Relaxed structures: P42/mnm RuO2(100) on Fm-3m Co2MnSi(110)

3 cells of RuO2(100) on 2 of Co2MnSi(110), with [01-1] along [001]; the film is strained by +3.5% and +1.8% in the plane and −3.5% along its normal. The learned potential PET-MAD placed the film on the substrate, for up to three pairs of terminations. DFT then relaxed up to 6 Å on each side of the interface, with the rest of the substrate held and the rest of the film rigid, and the same atoms of each slab alone.

The interface (24 Co, 12 Mn, 36 O, 18 Ru and 12 Si atoms), relaxed in r2SCAN+rVV10:
102
Lattice="0 5.573 0 -7.8814 0 0 0 0 38.4" pbc="T T F"
Si -5.911 0 7.286
Si -1.97 0 7.286
Co -3.941 1.393 7.286
Co 0 1.393 7.286
Mn -5.911 2.787 7.286
Mn -1.97 2.787 7.286
Co -3.941 4.18 7.286
Co 0 4.18 7.286
Mn -3.941 0 9.257
Mn 0 0 9.257
Co -5.911 1.393 9.257
Co -1.97 1.393 9.257
Si -3.941 2.787 9.257
Si 0 2.787 9.257
Co -5.911 4.18 9.257
Co -1.97 4.18 9.257
Si -5.911 0 11.227
Si -1.97 0 11.227
Co -3.941 1.393 11.227
Co 0 1.393 11.227
Mn -5.911 2.787 11.227
Mn -1.97 2.787 11.227
Co -3.941 4.18 11.227
Co 0 4.18 11.227
Mn -3.946 0.012 13.188
Co -5.918 1.383 13.197
Co -1.971 1.391 13.204
Si -3.948 2.778 13.202
Si -0.002 2.791 13.193
Co -5.913 4.185 13.204
Co -1.98 4.184 13.198
Mn -0.005 5.561 13.192
Mn -5.908 2.768 15.15
Mn -1.993 2.797 15.142
Si -5.915 0.006 15.21
Co -3.944 1.352 15.211
Co -0.005 1.367 15.161
Co -7.88 4.183 15.201
Co -3.958 4.228 15.154
Si -1.977 5.554 15.186
Si -3.897 2.878 16.946
Si -0.166 2.689 16.996
Co -2.02 1.381 17.084
Co -5.924 4.134 17.145
Mn -0.014 0.05 17.205
Co -5.868 1.434 17.213
Co -1.955 4.129 17.173
Mn -3.969 5.467 17.366
O -6.891 2.795 18.246
O -3.207 1.131 18.597
O -0.803 4.821 18.679
Ru -4.062 2.962 19.318
Ru -6.763 4.689 19.394
Ru -1.428 1.016 19.481
O -2.213 2.72 20.13
O -4.892 4.592 20.102
O -7.457 0.817 20.191
O -4.89 1.768 20.66
O -7.54 3.592 20.747
O -2.286 5.449 20.735
Ru -4.098 0.132 21.515
Ru -6.688 1.98 21.54
Ru -1.473 3.825 21.554
O -5.889 0.339 22.383
O -0.644 2.172 22.385
O -3.299 4.048 22.373
O -3.277 1.267 22.837
O -5.894 3.134 22.848
O -0.646 4.965 22.859
Ru -1.466 1.028 23.702
Ru -4.092 2.89 23.704
Ru -6.716 4.75 23.707
O -7.536 0.807 24.562
O -2.282 2.665 24.562
O -4.909 4.523 24.562
O -4.912 1.736 25.011
O -7.539 3.594 25.011
O -2.284 5.452 25.011
Ru -4.083 0.108 25.867
Ru -6.71 1.966 25.867
Ru -1.456 3.823 25.867
O -5.885 0.349 26.719
O -0.631 2.206 26.719
O -3.258 4.064 26.719
O -3.26 1.278 27.178
O -5.887 3.136 27.178
O -0.633 4.993 27.178
Ru -1.456 1.042 28.03
Ru -4.083 2.9 28.03
Ru -6.711 4.757 28.03
O -7.542 0.796 28.891
O -2.287 2.654 28.891
O -4.915 4.512 28.891
O -4.888 1.758 29.36
O -7.515 3.616 29.36
O -2.26 5.473 29.36
Ru -4.133 0.042 30.198
Ru -6.76 1.9 30.198
Ru -1.506 3.758 30.198
O -5.767 0.52 31.098
O -0.513 2.378 31.098
O -3.14 4.236 31.098

The strained slab of P42/mnm RuO2(100) alone (36 O and 18 Ru atoms), relaxed in r2SCAN+rVV10:
54
Lattice="0 5.573 0 -7.8814 0 0 0 0 25.92" pbc="T T F"
O -3.231 1.502 6.661
O -5.858 3.359 6.661
O -0.604 5.217 6.661
Ru -1.599 1.024 7.562
Ru -4.227 2.882 7.562
Ru -6.854 4.739 7.562
O -7.606 0.89 8.396
O -2.352 2.748 8.396
O -4.979 4.605 8.396
O -5.009 1.776 8.873
O -7.637 3.633 8.873
O -2.382 5.491 8.873
Ru -4.178 0.164 9.723
Ru -6.805 2.022 9.723
Ru -1.551 3.879 9.723
O -5.982 0.397 10.581
O -0.728 2.255 10.581
O -3.355 4.113 10.581
O -3.357 1.324 11.029
O -5.984 3.182 11.028
O -0.73 5.039 11.028
Ru -1.557 1.083 11.887
Ru -4.184 2.94 11.887
Ru -6.811 4.798 11.887
O -7.634 0.85 12.732
O -2.38 2.708 12.732
O -5.007 4.566 12.732
O -5.009 1.779 13.181
O -7.636 3.637 13.181
O -2.382 5.495 13.181
Ru -4.181 0.151 14.037
Ru -6.808 2.009 14.037
Ru -1.554 3.866 14.037
O -5.983 0.392 14.889
O -0.728 2.249 14.889
O -3.356 4.107 14.889
O -3.358 1.321 15.348
O -5.985 3.179 15.348
O -0.731 5.036 15.348
Ru -1.554 1.085 16.2
Ru -4.181 2.943 16.2
Ru -6.808 4.8 16.2
O -7.64 0.839 17.061
O -2.385 2.697 17.061
O -5.012 4.555 17.061
O -4.985 1.801 17.529
O -7.613 3.659 17.529
O -2.358 5.516 17.529
Ru -4.23 0.085 18.368
Ru -6.858 1.943 18.368
Ru -1.603 3.801 18.368
O -5.865 0.563 19.268
O -0.61 2.421 19.268
O -3.238 4.279 19.268
